Relaxed structures: Li2SnF6

In Li2SnF6, every Li atom was replaced by Na or K. Each began in the structure of Li2SnF6, and the atoms and the lattice relaxed within its symmetry.

K2SnF6 (P-31m), relaxed in r2SCAN:
{"group": "P-31m", "cell": {"a": 6.108, "c": 4.931}, "sites": [["F", "6k", 0, 0.2674, 0.2736], ["K", "2c", "1/3", "2/3", 0], ["Sn", "1b", 0, 0, 0.5]]}
